Relaxed point defects in Mo6Se8Na3Li (P1)

Each is one defect in a periodic cell, named by the atoms that it adds and removes. Nearby atoms may have rearranged, and its site needn't be the most stable one. Unless it was free, the lattice is the bulk crystal's, which may come from another functional.

One Se vacancy (Li4Mo24Na12Se31), relaxed in r2SCAN:
71
Lattice="-5.9212 -6.5506 -7.2341 6.4336 -7.8517 7.1712 -14.6358 14.1638 0.0733" pbc="T T T"
Mo -11.485 0.209 -6.361
Mo -18.808 7.273 -6.36
Se -7.655 -3.956 -6.253
Se -14.936 3.197 -6.184
Li -9.959 -2.795 -5.96
Li -17.273 4.292 -5.903
Mo -6.462 -6.133 -5.326
Mo -13.751 1.015 -5.266
Se -4.301 -4.751 -4.924
Se -11.504 2.418 -4.944
Na -6.659 -3.27 -3.537
Na -13.935 3.833 -3.504
Na -2.807 -7.059 -3.416
Na -10.103 0.132 -3.381
Se -7.448 -5.648 -2.502
Se -14.773 1.467 -2.485
Se -7.678 1.614 -2.453
Na -10.53 3.244 -2.408
Se -14.993 8.656 -2.408
Na -3.14 -3.915 -2.314
Se -1.295 -8.948 -1.898
Se -8.641 -1.808 -1.872
Se -8.916 5.327 -1.715
Mo -6.456 -0.501 -1.569
Mo -13.77 6.555 -1.496
Se -4.283 0.836 -1.258
Se -4.077 -6.309 -1.17
Se -11.36 0.862 -1.111
Se -11.609 7.924 -1.037
Se -5.321 -2.719 -0.702
Se -12.615 4.368 -0.579
Mo -1.668 0.368 -0.465
Mo -1.408 -6.805 -0.45
Mo -8.694 0.327 -0.407
Mo -8.985 7.474 -0.279
Mo -6.27 -5.478 -0.114
Mo -13.62 1.582 -0.074
Mo -6.461 1.716 -0.102
Mo -13.825 8.774 -0.036
Mo -0.206 -8.988 0.444
Mo -0.429 -1.787 0.417
Mo -7.505 -1.863 0.453
Mo -7.807 5.397 0.607
Mo -5.274 -0.473 0.772
Li -11.06 2.892 0.791
Mo -12.676 6.597 0.864
Se -1.413 -4.572 0.959
Li -3.75 -3.491 1.143
Se -8.637 2.589 1.066
Se -2.403 -8.204 1.508
Se -9.698 -1.079 1.544
Se -2.656 -1.06 1.49
Mo -0.26 -6.754 1.915
Mo -7.517 0.349 1.93
Se 1.96 -5.412 2.253
Se -5.295 1.678 2.274
Se 0.983 -8.854 2.805
Se -6.314 -1.765 2.813
Se 0.716 -1.676 2.788
Se -6.601 5.491 2.928
Na -10.847 6.388 3.42
Na -0.48 -3.879 3.71
Na -3.89 -0.619 3.828
Na -7.572 3.126 3.782
Na 3.02 -4.591 4.952
Na -4.154 2.436 5.078
Se -9.708 4.562 5.304
Mo -0.314 -1.174 5.715
Mo -7.57 5.942 5.678
Se 0.871 -3.37 6.573
Se -6.397 3.731 6.566
